Relaxed structures: Amm2 BaTiO3(010) on Fm-3m HfO2(110)

3 cells of BaTiO3(010) on 4 of HfO2(110), with [10-1] along [1-10]; the film is strained by +3.6% and +2.4% in the plane and −0.9% along its normal. The learned potential PET-MAD placed the film on the substrate, for up to three pairs of terminations. DFT then relaxed up to 6 Å on each side of the interface, with the rest of the substrate held and the rest of the film rigid, and the same atoms of each slab alone.

The interface (21 Ba, 44 Hf, 151 O and 21 Ti atoms), relaxed in r2SCAN+rVV10:
237
Lattice="7.1247 0 0 0 10.0759 0 0 0 53.76" pbc="T T F"
O 1.782 1.212 7.422
O 5.344 1.212 7.422
O 1.782 3.824 7.419
O 5.344 3.824 7.419
O 1.782 6.25 7.422
O 5.344 6.25 7.422
O 1.782 8.862 7.419
O 5.344 8.862 7.419
Hf 0.001 5.034 7.677
Hf 3.563 5.034 7.677
Hf 0.001 10.072 7.677
Hf 3.563 10.072 7.677
Hf 1.783 2.517 9.074
Hf 5.345 2.517 9.074
Hf 1.783 7.554 9.074
Hf 5.345 7.554 9.074
O 0.001 1.262 9.247
O 3.563 1.262 9.247
O 0.002 3.763 9.245
O 3.564 3.763 9.245
O 0.001 6.3 9.247
O 3.563 6.3 9.247
O 0.002 8.801 9.245
O 3.564 8.801 9.245
O 1.782 1.262 11.027
O 5.344 1.262 11.027
O 1.782 3.783 11.026
O 5.344 3.783 11.026
O 1.782 6.3 11.027
O 5.344 6.3 11.027
O 1.782 8.821 11.026
O 5.344 8.821 11.026
Hf 3.561 0 11.098
Hf 7.124 0 11.098
Hf 3.561 5.038 11.098
Hf 7.124 5.038 11.098
O 0 1.259 12.812
O 3.562 1.259 12.812
Hf 1.781 2.519 12.812
Hf 5.343 2.519 12.812
O 0 3.779 12.812
O 3.562 3.779 12.812
O 0 6.297 12.812
O 3.562 6.297 12.812
Hf 1.781 7.557 12.812
Hf 5.343 7.557 12.812
O 0 8.816 12.812
O 3.562 8.816 12.812
Hf 0 0 14.593
Hf 3.562 0 14.593
O 1.781 1.259 14.593
O 5.343 1.259 14.593
O 1.781 3.779 14.593
O 5.343 3.779 14.593
Hf 0 5.038 14.593
Hf 3.562 5.038 14.593
O 1.781 6.297 14.593
O 5.343 6.297 14.593
O 1.781 8.816 14.593
O 5.343 8.816 14.593
O 0 1.259 16.374
O 3.562 1.259 16.374
Hf 1.781 2.519 16.374
Hf 5.343 2.519 16.374
O 0 3.779 16.374
O 3.562 3.779 16.374
O 0 6.297 16.374
O 3.562 6.297 16.374
Hf 1.781 7.557 16.374
Hf 5.343 7.557 16.374
O 0 8.816 16.374
O 3.562 8.816 16.374
Hf 0 0 18.156
Hf 3.562 0 18.156
O 1.781 1.259 18.156
O 5.343 1.259 18.156
O 1.781 3.779 18.156
O 5.343 3.779 18.156
Hf 0 5.038 18.156
Hf 3.562 5.038 18.156
O 1.781 6.297 18.156
O 5.343 6.297 18.156
O 1.781 8.816 18.156
O 5.343 8.816 18.156
O 0 1.259 19.937
O 3.562 1.259 19.937
Hf 1.781 2.519 19.937
Hf 5.343 2.519 19.937
O 0 3.779 19.937
O 3.562 3.779 19.937
O 0 6.297 19.937
O 3.562 6.297 19.937
Hf 1.781 7.557 19.937
Hf 5.343 7.557 19.937
O 0 8.816 19.937
O 3.562 8.816 19.937
O 1.8 1.019 21.52
O 1.809 6.029 21.485
Hf 3.498 10.033 21.639
O 5.381 3.644 21.687
Hf 3.551 5.015 21.742
Hf 0.029 5.067 21.731
O 5.395 8.676 21.688
Hf 0.023 10.064 21.691
O 5.265 1.12 21.808
O 5.317 6.163 21.84
O 1.695 8.62 21.794
O 1.769 3.598 21.973
O 0.112 1.391 23.348
Hf 5.333 2.46 23.419
O 0.22 6.452 23.409
O 3.6 8.995 23.413
O 3.349 6.517 23.497
O 3.371 1.481 23.616
Hf 5.298 7.652 23.555
O 7.003 8.945 23.62
Hf 1.763 7.833 23.741
O 6.904 3.881 23.807
O 3.888 3.991 23.761
Hf 1.678 2.665 23.917
O 5.395 6.134 24.984
Hf 3.643 0.188 25.203
O 5.454 1.444 25.226
Hf 0.1 5.295 25.228
Hf 3.453 5.414 25.222
Hf 7.084 0.102 25.255
O 1.865 9.173 25.263
O 1.874 4.088 25.387
O 5.057 8.839 25.355
O 1.29 1.573 25.64
O 1.705 6.568 25.578
O 6.548 4.498 26.994
O 3.738 0.725 27.139
O 4.008 5.753 27.166
O 6.8 9.488 27.163
Ba 6.434 1.976 28.054
Ba 4.245 8.437 28.164
Ti 5.42 5.309 28.328
O 4.018 3.207 28.409
Ba 1.82 5.046 28.398
O 6.446 6.809 28.42
Ti 3.075 1.666 28.582
Ti 0.532 8.723 28.582
O 1.786 9.999 28.663
O 1.631 2.523 29.605
O 1.819 7.48 29.643
O 6.49 4.221 29.756
O 4.158 5.906 29.836
O 4.169 0.869 29.85
O 6.513 9.261 29.876
Ti 0.523 3.546 31.106
O 1.701 4.948 31.134
Ti 2.991 6.943 31.073
O 4.096 8.388 31.13
Ti 5.36 0.223 31.238
O 6.469 1.659 31.187
Ba 4.145 3.522 31.174
Ba 6.527 6.795 31.198
Ba 1.782 0.117 31.26
O 6.548 4.174 32.524
O 1.788 7.557 32.49
O 4.197 0.82 32.578
O 1.824 2.494 32.575
O 4.184 5.888 32.614
O 6.53 9.262 32.609
Ba 6.519 1.792 33.968
Ti 2.923 1.904 33.969
O 4.12 3.312 33.968
Ba 1.769 5.151 33.968
Ti 5.298 5.263 33.969
O 6.495 6.67 33.968
Ba 4.144 8.51 33.968
Ti 0.548 8.621 33.969
O 1.746 10.029 33.968
O 4.205 0.806 35.389
O 1.831 2.485 35.358
O 6.58 4.165 35.389
O 4.206 5.844 35.358
O 1.83 7.524 35.389
O 6.581 9.203 35.358
Ba 1.769 0.113 36.777
Ti 5.298 0.225 36.778
O 6.495 1.632 36.778
Ba 4.144 3.472 36.777
Ti 0.548 3.583 36.778
O 1.746 4.991 36.778
Ba 6.519 6.83 36.777
Ti 2.923 6.942 36.778
O 4.12 8.35 36.778
O 4.206 0.806 38.168
O 1.83 2.486 38.198
O 6.581 4.165 38.168
O 4.205 5.844 38.198
O 1.831 7.523 38.168
O 6.58 9.203 38.198
Ba 6.519 1.792 39.587
Ti 2.923 1.904 39.587
O 4.12 3.312 39.587
Ba 1.769 5.151 39.587
Ti 5.298 5.263 39.587
O 6.495 6.67 39.587
Ba 4.144 8.51 39.587
Ti 0.548 8.621 39.587
O 1.746 10.029 39.587
O 4.205 0.806 41.007
O 1.831 2.485 40.977
O 6.58 4.165 41.007
O 4.206 5.844 40.977
O 1.83 7.524 41.007
O 6.581 9.203 40.977
Ba 1.794 0.092 42.356
Ti 5.31 0.213 42.423
O 6.484 1.633 42.419
Ba 4.169 3.451 42.356
Ti 0.56 3.572 42.423
O 1.734 4.992 42.419
Ba 6.544 6.81 42.356
Ti 2.935 6.931 42.423
O 4.109 8.351 42.419
O 1.827 2.497 43.673
O 4.202 5.856 43.673
O 6.577 9.215 43.673
O 4.271 0.744 43.883
O 6.646 4.103 43.883
O 1.896 7.461 43.883
Ti 2.814 1.944 45.09
O 4.198 3.265 45.148
Ti 5.189 5.303 45.09
O 6.573 6.624 45.148
Ti 0.439 8.662 45.09
O 1.823 9.982 45.148
Ba 6.557 1.755 45.298
Ba 1.807 5.114 45.298
Ba 4.182 8.472 45.298
O 1.755 2.544 46.325
O 4.13 5.902 46.325
O 6.505 9.261 46.325

The strained slab of Amm2 BaTiO3(010) alone (21 Ba, 63 O and 21 Ti atoms), relaxed in r2SCAN+rVV10:
105
Lattice="7.1247 0 0 0 10.0759 0 0 0 33.6" pbc="T T F"
O 1.757 2.554 7.273
O 4.135 5.911 7.273
O 6.504 9.273 7.275
Ba 6.56 1.736 8.287
Ba 1.816 5.092 8.287
Ba 4.183 8.453 8.291
Ti 2.814 1.934 8.503
O 4.192 3.275 8.456
Ti 5.193 5.297 8.503
O 6.57 6.64 8.455
Ti 0.437 8.652 8.502
O 1.818 9.993 8.455
O 4.285 0.742 9.676
O 6.662 4.103 9.674
O 1.911 7.458 9.677
O 1.843 2.497 9.926
O 4.221 5.857 9.925
O 6.593 9.214 9.927
Ba 1.785 0.091 11.227
Ti 5.307 0.22 11.155
O 6.489 1.639 11.155
Ba 4.161 3.451 11.227
Ti 0.558 3.579 11.155
O 1.741 4.996 11.155
Ba 6.536 6.81 11.228
Ti 2.932 6.937 11.156
O 4.114 8.356 11.155
O 4.173 0.836 12.521
O 6.548 4.195 12.521
O 1.798 7.553 12.522
O 1.803 2.515 12.646
O 4.178 5.874 12.646
O 6.553 9.233 12.647
Ba 6.516 1.791 13.994
Ti 2.921 1.902 13.995
O 4.118 3.31 13.994
Ba 1.766 5.149 13.994
Ti 5.295 5.261 13.995
O 6.493 6.669 13.994
Ba 4.141 8.508 13.994
Ti 0.546 8.62 13.995
O 1.743 10.027 13.994
O 4.202 0.805 15.415
O 1.829 2.484 15.384
O 6.577 4.163 15.415
O 4.204 5.842 15.384
O 1.827 7.522 15.415
O 6.579 9.201 15.384
Ba 1.766 0.112 16.803
Ti 5.295 0.223 16.804
O 6.493 1.631 16.804
Ba 4.141 3.47 16.803
Ti 0.546 3.582 16.804
O 1.743 4.989 16.804
Ba 6.516 6.829 16.803
Ti 2.921 6.94 16.804
O 4.118 8.348 16.804
O 4.204 0.804 18.194
O 1.827 2.484 18.224
O 6.579 4.163 18.194
O 4.202 5.843 18.224
O 1.829 7.522 18.194
O 6.577 9.201 18.224
Ba 6.516 1.791 19.613
Ti 2.921 1.902 19.613
O 4.118 3.31 19.613
Ba 1.766 5.149 19.613
Ti 5.295 5.261 19.613
O 6.493 6.669 19.613
Ba 4.141 8.508 19.613
Ti 0.546 8.62 19.613
O 1.743 10.027 19.613
O 4.202 0.805 21.033
O 1.829 2.484 21.003
O 6.577 4.163 21.033
O 4.204 5.842 21.003
O 1.827 7.522 21.033
O 6.579 9.201 21.003
Ba 1.792 0.091 22.382
Ti 5.307 0.212 22.449
O 6.482 1.632 22.445
Ba 4.166 3.45 22.382
Ti 0.558 3.57 22.449
O 1.732 4.991 22.445
Ba 6.541 6.808 22.382
Ti 2.932 6.929 22.449
O 4.107 8.349 22.445
O 1.825 2.496 23.699
O 4.2 5.854 23.699
O 6.574 9.213 23.699
O 4.268 0.743 23.909
O 6.643 4.101 23.909
O 1.893 7.46 23.909
Ti 2.811 1.943 25.116
Ti 5.186 5.301 25.116
Ti 0.436 8.66 25.116
O 4.196 3.263 25.174
O 6.57 6.622 25.174
O 1.821 9.981 25.174
Ba 6.555 1.753 25.325
Ba 1.805 5.112 25.325
Ba 4.18 8.471 25.325
O 1.752 2.542 26.352
O 4.127 5.901 26.352
O 6.502 9.259 26.352
